Relaxed structures from a DFT study of interstitial O in amorphous InGaZnO4 of low density (5.24 g/cm³)

They can include metastable forms and reference structures, such as a clean host or a free molecule. Learned potentials proposed many of the starting structures, and made any amorphous part.

A periodic cell (Ga24In24O97Zn24, charge -1, net moment 1 μB), relaxed in HSE06:
169
Lattice="13.4899 0 0 0 13.4899 0 0 0 13.4899" pbc="T T T"
Ga 0.079 4.124 0.044
In 4.965 2.86 0.062
O 11.531 8.298 0.201
O 10.136 11.207 0.34
O 5.612 0.758 0.439
O 9.426 2.601 0.643
O 7.283 10.449 0.638
Zn 8.208 12.123 0.552
O 3.035 2.172 0.804
In 7.573 1.686 0.856
O 7.974 5.508 0.952
Ga 8.514 7.246 1.116
O 0.579 9.159 1.303
In 3.864 0.218 1.512
O 2.556 6.543 1.497
O 8.759 0.127 1.563
O 10.796 4.777 1.569
Zn 0.713 6.061 1.676
Zn 10.72 0.445 1.819
O 6.215 3.008 1.8
O 0.651 4.023 1.77
Ga 12.458 8.51 1.849
Zn 2.416 8.631 1.841
O 3.286 10.413 1.78
O 10.188 7.501 1.884
Ga 10.48 11.002 2.177
Ga 10.076 3.232 2.255
Ga 7.392 9.895 2.338
O 7.455 8.026 2.437
O 11.363 2.055 2.712
In 1.838 2.644 2.716
In 7.057 4.641 2.719
O 12.84 6.92 2.705
O 5.534 6.092 2.805
Ga 11.318 5.889 2.93
O 11.571 9.687 2.945
O 11.307 12.419 2.912
O 2.506 0.7 3.002
O 8.998 10.34 3.05
In 3.537 5.789 3.228
O 5.794 9.841 3.215
O 8.654 3.351 3.332
Ga 5.655 7.906 3.308
Ga 4.22 10.835 3.303
O 4.596 12.666 3.256
O 3.685 7.953 3.387
O 3.288 3.777 3.61
Zn 9.905 8.665 3.698
O 0.476 2.177 4.244
Ga 12.216 2.752 4.2
O 11.872 4.57 4.227
O 10.461 6.876 4.325
Ga 3.626 0.322 4.42
Zn 12.048 11.556 4.443
O 7.487 5.333 4.683
O 3.339 10.393 4.828
Zn 8.702 3.731 5.173
O 5.722 7.93 5.217
O 4.387 1.738 5.286
Zn 3.47 8.516 5.265
O 3.79 5.589 5.359
Ga 3.863 3.537 5.467
O 0.107 12.191 5.484
O 11.725 1.596 5.569
Zn 8.844 6.535 5.562
O 8.74 8.715 5.584
In 0.191 0.738 5.734
In 5.806 5.84 5.885
In 11.704 5.98 5.947
Zn 2.14 11.457 5.888
O 11.426 10.524 5.958
O 2.895 13.207 5.987
O 9.894 4.958 6.243
O 5.537 3.871 6.428
Ga 7.041 8.559 6.374
O 2.421 3.66 6.635
Ga 10.231 9.318 6.633
O 8.714 2.602 6.721
Zn 2.046 5.672 6.685
O 2.53 7.696 6.676
O 0.017 5.806 6.799
Zn 10.348 1.438 6.868
Zn 4.281 0.73 7.042
O 7.355 6.782 7.021
O 10.995 7.718 7.095
Zn 13.059 10.935 7.082
O 1.425 10.436 7.319
O 6.154 0.728 7.624
O 0.556 1.411 7.594
In 6.782 2.749 7.634
O 6.417 9.525 7.748
Ga 9.745 4.116 7.899
Ga 1.77 8.775 7.928
Ga 1.952 2.561 8.01
O 10.234 0.065 8.172
O 9.563 10.11 8.157
Zn 10.538 11.763 8.399
O 10.95 2.754 8.461
O 3.432 1.613 8.575
Zn 13.355 6.401 8.598
O 8.016 4.295 8.661
O 2.08 5.729 8.744
O 10.703 5.484 8.77
O 5.149 6.71 8.796
O 0.227 8.298 8.792
O 12.299 11.125 8.842
Zn 10.403 7.388 8.912
Zn 12.86 2.17 8.962
Zn 5.078 8.809 9.017
In 7.145 6.2 9.074
Ga 6.844 0.089 9.185
In 7.895 9.731 9.336
Ga 3.468 6.651 9.426
O 3.092 8.564 9.39
O 1.03 3.134 9.494
O 7.628 11.964 9.5
O 5.827 3.069 9.56
O 8.596 7.614 9.597
O 8.073 1.359 9.8
In 10.169 1.235 9.928
Ga 4.54 1.862 10.01
In 12.653 9.605 10.099
O 5.355 0.204 10.339
Zn 11.167 4.566 10.34
O 12.969 5.615 10.403
O 6.312 8.972 10.447
O 12.162 1.279 10.558
In 1.407 4.827 10.573
In 7.661 3.276 10.674
O 11.088 8.282 10.715
O 9.818 3.216 11.069
O 7.492 5.48 11.086
Ga 8.469 12.112 11.119
O 10.145 12.829 11.148
O 2.866 6.365 11.199
Zn 2.129 8.366 11.206
Zn 8.981 6.814 11.362
O 8.651 10.284 11.372
O 0.259 8.525 11.566
O 3.865 2.195 11.689
O 10.536 5.78 11.951
In 12.329 6.975 12.002
O 12.058 10.687 12.041
O 1.579 10.982 12.228
Ga 12.57 1.415 12.305
O 5.201 10.863 12.301
In 5.436 12.919 12.253
O 0.917 1.008 12.444
O 1.496 3.827 12.383
In 10.222 9.412 12.446
Zn 1.556 12.781 12.41
O 7.525 12.955 12.409
In 6.618 9.265 12.455
Ga 11.183 12.227 12.547
Ga 2.29 2.215 12.582
O 6.906 3.124 12.632
O 12.203 3.116 12.9
In 6.555 5.457 12.914
O 8.583 8.025 12.92
In 10.258 4.049 13.012
O 2.948 8.594 12.964
Zn 0.224 9.858 13.036
O 5.746 7.427 13.107
In 3.738 6.704 13.178
In 3.41 10.602 13.223
O 3.403 12.811 13.199
O 4.631 4.865 13.282
O 11.816 0.17 13.45
O 13.393 5.918 13.38

A periodic cell (Ga24In24O97Zn24, charge -2), relaxed in r2SCAN:
169
Lattice="13.4899 0 0 0 13.4899 0 0 0 13.4899" pbc="T T T"
Ga 0.069 4.161 0.05
O 11.816 8.513 0.03
In 4.971 2.859 0.087
O 10.134 11.225 0.3
O 5.608 0.75 0.459
Zn 8.209 12.12 0.549
O 7.227 10.487 0.63
O 9.466 2.57 0.659
O 3.033 2.172 0.825
In 7.594 1.679 0.852
O 8.028 5.486 0.943
Ga 8.598 7.231 1.167
O 0.621 9.105 1.374
In 3.853 0.204 1.526
O 2.553 6.528 1.508
O 8.767 0.106 1.571
O 10.841 4.765 1.55
Zn 0.695 6.095 1.708
Zn 10.724 0.445 1.793
O 6.235 3.001 1.822
O 0.637 4.042 1.779
Ga 12.425 8.479 1.813
O 3.32 10.41 1.803
Zn 2.409 8.635 1.923
O 10.162 7.442 2.035
Ga 10.48 10.999 2.141
Ga 10.14 3.227 2.27
Ga 7.386 9.892 2.32
O 7.394 8.024 2.381
O 11.418 2.025 2.701
In 1.821 2.644 2.707
In 7.095 4.639 2.737
O 12.803 6.909 2.718
O 5.543 6.069 2.82
Ga 11.198 5.977 2.918
O 11.589 9.704 2.923
O 11.314 12.419 2.88
O 2.452 0.671 2.999
O 9.001 10.328 3.015
In 3.537 5.77 3.229
O 8.704 3.349 3.343
Ga 5.669 7.897 3.298
O 5.82 9.855 3.27
Ga 4.247 10.838 3.326
O 4.588 12.678 3.296
O 3.698 7.955 3.393
O 3.313 3.742 3.605
Zn 9.915 8.626 3.664
Ga 12.223 2.752 4.215
O 11.799 4.55 4.201
O 0.498 2.208 4.279
Ga 3.57 0.323 4.428
Zn 12.06 11.483 4.372
O 10.524 6.902 4.478
O 7.519 5.337 4.707
O 3.37 10.4 4.863
Zn 8.755 3.732 5.185
O 5.71 7.921 5.226
O 4.377 1.716 5.29
Zn 3.521 8.513 5.281
O 3.789 5.572 5.369
O 0.113 12.146 5.426
Ga 3.87 3.526 5.466
O 11.745 1.568 5.571
Zn 8.882 6.537 5.596
O 8.735 8.739 5.565
In 0.238 0.704 5.729
Zn 2.106 11.452 5.849
In 5.818 5.835 5.919
In 11.737 5.955 5.946
O 11.432 10.492 5.916
O 2.766 13.257 5.991
O 9.91 4.938 6.285
O 5.544 3.848 6.424
Ga 7.052 8.569 6.359
O 2.421 3.641 6.634
O 2.538 7.675 6.649
Ga 10.241 9.293 6.619
O 8.72 2.575 6.717
Zn 2.06 5.655 6.68
O 0.044 5.749 6.822
Zn 10.365 1.438 6.858
Zn 4.238 0.754 7.045
O 7.396 6.799 7.027
Zn 13.048 10.906 7.024
O 11.009 7.713 7.139
O 1.423 10.432 7.301
O 6.111 0.713 7.615
O 0.532 1.408 7.608
In 6.803 2.729 7.643
O 6.411 9.533 7.737
Ga 9.764 4.124 7.938
Ga 1.764 8.758 7.891
Ga 1.929 2.56 8.017
O 9.561 10.123 8.134
O 10.199 0.066 8.159
Zn 10.533 11.771 8.368
O 10.952 2.74 8.462
O 3.408 1.606 8.591
Zn 13.329 6.387 8.602
O 8.022 4.3 8.669
O 2.095 5.707 8.727
O 5.155 6.686 8.696
O 0.207 8.286 8.725
O 10.731 5.479 8.814
O 12.305 11.159 8.774
Zn 10.45 7.395 8.946
Zn 12.842 2.184 8.968
Zn 5.077 8.803 8.98
In 7.159 6.224 9.086
Ga 6.817 0.082 9.177
O 3.11 8.552 9.347
In 7.902 9.716 9.33
Ga 3.493 6.629 9.39
O 1.018 3.126 9.515
O 7.589 11.953 9.501
O 5.801 3.1 9.561
O 8.628 7.621 9.614
O 8.04 1.389 9.74
In 10.147 1.241 9.925
Ga 4.528 1.877 10.018
In 12.678 9.646 10.053
O 5.341 0.217 10.342
Zn 11.192 4.573 10.396
O 12.986 5.622 10.411
O 6.309 8.896 10.425
O 12.156 1.268 10.556
In 1.429 4.831 10.583
In 7.649 3.295 10.677
O 11.116 8.299 10.671
O 9.81 3.23 11.082
O 7.5 5.499 11.102
Ga 8.438 12.106 11.12
O 10.096 12.866 11.128
O 2.913 6.356 11.175
Zn 2.181 8.369 11.16
Zn 8.995 6.838 11.385
O 8.621 10.274 11.376
O 0.328 8.554 11.473
O 3.863 2.199 11.705
O 12.04 10.762 11.911
O 10.556 5.821 11.966
In 12.376 7.025 11.989
Ga 12.545 1.46 12.306
O 5.163 10.849 12.251
In 5.411 12.915 12.261
O 1.51 3.841 12.407
In 6.621 9.267 12.444
In 10.264 9.425 12.426
O 1.478 10.992 12.379
O 7.51 12.974 12.412
O 0.889 1.032 12.496
Ga 11.18 12.262 12.499
Zn 1.451 12.781 12.53
Ga 2.284 2.217 12.6
O 6.918 3.117 12.646
O 12.19 3.178 12.856
In 6.564 5.483 12.945
O 2.955 8.596 12.921
In 10.209 4.099 13.044
O 8.626 8.036 12.955
O 5.739 7.439 13.116
Zn 0.141 9.747 13.066
In 3.724 6.706 13.189
In 3.375 10.602 13.235
O 3.372 12.82 13.198
O 4.634 4.867 13.308
O 11.785 0.202 13.438
O 13.448 5.96 13.372

A periodic cell (Ga24In24O97Zn24, charge -2), relaxed in HSE06:
169
Lattice="13.4899 0 0 0 13.4899 0 0 0 13.4899" pbc="T T T"
Ga 0.083 4.14 0.03
O 11.788 8.486 0.033
In 4.969 2.863 0.07
O 10.142 11.222 0.319
O 5.607 0.756 0.441
Zn 8.215 12.125 0.54
O 9.428 2.597 0.635
O 7.25 10.478 0.636
O 3.037 2.175 0.811
In 7.578 1.686 0.852
O 7.967 5.503 0.944
Ga 8.564 7.232 1.162
O 0.608 9.13 1.361
In 3.862 0.223 1.519
O 10.808 4.764 1.547
O 2.55 6.521 1.515
O 8.757 0.124 1.559
Zn 0.687 6.068 1.688
Zn 10.721 0.43 1.81
O 6.224 3 1.808
O 0.653 4.017 1.754
Ga 12.43 8.484 1.799
O 3.307 10.414 1.809
Zn 2.402 8.639 1.905
O 10.112 7.42 2.052
Ga 10.102 3.226 2.246
Ga 10.472 10.989 2.156
Ga 7.377 9.898 2.329
O 7.348 8.036 2.352
O 11.381 2.034 2.69
In 1.822 2.642 2.718
In 7.091 4.629 2.717
O 12.793 6.905 2.68
Ga 11.189 5.981 2.907
O 5.548 6.05 2.909
O 11.581 9.691 2.911
O 11.299 12.405 2.902
O 2.498 0.7 3.01
O 8.993 10.319 3.025
In 3.534 5.775 3.231
O 8.678 3.327 3.329
Ga 5.658 7.909 3.302
O 5.811 9.869 3.267
Ga 4.24 10.848 3.323
O 4.601 12.683 3.266
O 3.702 7.948 3.382
O 3.277 3.763 3.619
Zn 9.921 8.616 3.659
O 0.459 2.182 4.248
Ga 12.198 2.764 4.186
O 11.801 4.559 4.188
Ga 3.623 0.33 4.428
Zn 12.069 11.48 4.391
O 10.553 6.906 4.481
O 7.565 5.345 4.67
O 3.352 10.389 4.84
Zn 8.761 3.733 5.169
O 5.72 7.931 5.222
O 4.389 1.737 5.296
Zn 3.515 8.511 5.273
O 3.796 5.583 5.363
O 0.113 12.177 5.447
Ga 3.87 3.537 5.469
O 11.7 1.596 5.553
Zn 8.902 6.542 5.606
O 8.735 8.714 5.591
In 0.146 0.725 5.717
In 5.846 5.827 5.806
In 11.743 5.953 5.937
O 11.445 10.481 5.93
Zn 2.142 11.456 5.879
O 2.913 13.195 5.994
O 9.925 4.932 6.28
O 5.559 3.873 6.402
Ga 7.048 8.548 6.381
O 2.433 3.652 6.641
Ga 10.246 9.286 6.627
O 8.698 2.582 6.705
Zn 2.066 5.668 6.695
O 2.54 7.693 6.665
O 0.038 5.765 6.817
Zn 10.327 1.437 6.859
O 7.355 6.764 7.016
Zn 13.065 10.91 7.046
Zn 4.279 0.724 7.051
O 11.004 7.706 7.144
O 1.438 10.441 7.317
O 6.147 0.726 7.629
O 0.543 1.404 7.574
In 6.788 2.746 7.625
O 6.425 9.512 7.757
Ga 9.759 4.118 7.93
Ga 1.78 8.772 7.914
Ga 1.943 2.548 8.001
O 9.559 10.12 8.131
O 10.222 0.066 8.167
Zn 10.538 11.764 8.367
O 10.948 2.738 8.454
O 3.42 1.602 8.583
Zn 13.343 6.417 8.594
O 8.019 4.281 8.665
O 2.107 5.725 8.745
O 0.214 8.31 8.733
O 10.688 5.48 8.818
O 5.172 6.723 8.849
O 12.306 11.146 8.793
Zn 10.418 7.394 8.947
Zn 12.852 2.169 8.952
Zn 5.096 8.809 9.038
In 7.164 6.191 9.069
Ga 6.838 0.095 9.194
In 7.914 9.733 9.339
Ga 3.484 6.648 9.441
O 3.103 8.563 9.379
O 1.02 3.136 9.477
O 7.622 11.969 9.497
O 5.82 3.07 9.553
O 8.59 7.618 9.611
O 8.065 1.374 9.789
In 10.163 1.243 9.925
Ga 4.536 1.864 10.013
In 12.662 9.634 10.063
O 5.348 0.206 10.347
Zn 11.179 4.59 10.388
O 12.983 5.63 10.399
O 6.321 9.025 10.465
O 12.162 1.28 10.553
In 1.41 4.826 10.564
In 7.658 3.281 10.678
O 11.109 8.292 10.676
O 9.816 3.23 11.078
O 7.502 5.481 11.093
Ga 8.462 12.113 11.117
O 2.873 6.354 11.205
Zn 2.165 8.385 11.196
O 10.109 12.888 11.157
Zn 8.982 6.834 11.387
O 8.684 10.291 11.361
O 0.306 8.55 11.481
O 3.864 2.202 11.692
O 12.043 10.755 11.932
O 10.555 5.813 11.969
In 12.367 7.019 11.992
Ga 12.56 1.438 12.301
O 5.156 10.857 12.318
O 1.506 10.981 12.347
In 5.414 12.906 12.262
O 1.5 3.82 12.37
In 10.265 9.418 12.433
O 7.502 12.946 12.403
O 0.904 1.02 12.464
In 6.606 9.271 12.478
Ga 11.18 12.252 12.515
Zn 1.49 12.775 12.492
Ga 2.291 2.21 12.588
O 6.898 3.118 12.63
O 12.201 3.147 12.869
In 6.552 5.478 12.915
In 10.246 4.079 13.027
O 8.617 8.037 12.953
O 2.961 8.592 12.953
O 5.725 7.428 13.082
Zn 0.136 9.77 13.053
In 3.716 6.699 13.19
O 3.377 12.823 13.211
O 4.636 4.871 13.317
In 3.366 10.603 13.255
O 11.811 0.186 13.44
O 13.436 5.933 13.355
